Relaxed structures: GaS on PtSeTe

In the stack, the two sheets are strained by up to about 3% to share a cell.

The stack (Ga26Pt12S26Se12Te12), relaxed in r2SCAN+rVV10:
88
Lattice="13.0836 0 0 6.5418 11.3307 0 0 0 25.0767" pbc="T T F"
Se 2.181 0.001 6.977
Se 8.72 0.002 6.972
Se 5.45 1.893 6.972
Se 11.991 1.886 6.974
Se 2.183 3.776 6.973
Se 8.721 3.772 6.971
Se 5.458 5.666 6.972
Se 11.993 5.662 6.972
Se 8.722 7.553 6.975
Se 15.264 7.557 6.971
Se 5.452 9.442 6.976
Se 11.989 9.444 6.973
Pt 0 -0.001 8.313
Pt 6.538 0.003 8.309
Pt 3.273 1.89 8.314
Pt 9.811 1.887 8.313
Pt 6.544 3.777 8.312
Pt 13.084 3.773 8.309
Pt 3.274 5.667 8.306
Pt 9.812 5.661 8.308
Pt 6.544 7.554 8.315
Pt 13.081 7.554 8.305
Pt 9.811 9.442 8.315
Pt 16.353 9.445 8.311
Te 4.36 0 9.767
Te 10.9 0.003 9.767
Te 1.095 1.888 9.765
Te 7.63 1.889 9.768
Te 4.367 3.781 9.763
Te 10.904 3.772 9.762
Te 7.633 5.662 9.768
Te 14.177 5.665 9.75
Te 10.9 7.546 9.759
Te 17.444 7.559 9.76
Te 7.631 9.442 9.77
Te 14.166 9.445 9.757
S 5.849 0.46 13.496
S 9.369 1.335 13.493
S 12.885 2.203 13.498
S 3.327 3.072 13.502
S 6.849 3.946 13.494
S 10.371 4.824 13.503
S 13.891 5.692 13.518
S 4.333 6.555 13.506
S 7.858 7.435 13.493
S 11.387 8.312 13.51
S 14.911 9.172 13.512
S 18.426 10.047 13.496
S 8.865 10.923 13.494
Ga 0.309 0.169 14.552
Ga 3.834 1.039 14.555
Ga 7.356 1.914 14.553
Ga 10.876 2.785 14.553
Ga 14.399 3.652 14.557
Ga 4.841 4.524 14.556
Ga 8.357 5.403 14.553
Ga 11.879 6.274 14.562
Ga 15.408 7.14 14.564
Ga 5.846 8.014 14.551
Ga 9.365 8.89 14.554
Ga 12.895 9.763 14.56
Ga 16.417 10.633 14.556
Ga 0.31 0.172 16.998
Ga 3.835 1.046 16.998
Ga 7.359 1.912 16.998
Ga 10.878 2.783 16.998
Ga 14.399 3.658 17
Ga 4.84 4.529 16.998
Ga 8.361 5.398 16.997
Ga 11.88 6.269 17
Ga 15.405 7.14 17.002
Ga 5.846 8.013 16.996
Ga 9.364 8.886 16.998
Ga 12.891 9.759 16.999
Ga 16.416 10.627 16.999
S 6.852 3.945 18.049
S 10.373 4.815 18.05
S 11.38 8.306 18.048
S 8.865 10.922 18.049
S 5.846 0.462 18.052
S 9.37 1.331 18.054
S 12.89 2.203 18.051
S 3.331 3.077 18.052
S 13.893 5.689 18.054
S 4.337 6.561 18.051
S 7.859 7.431 18.052
S 14.904 9.175 18.051
S 18.428 10.047 18.051
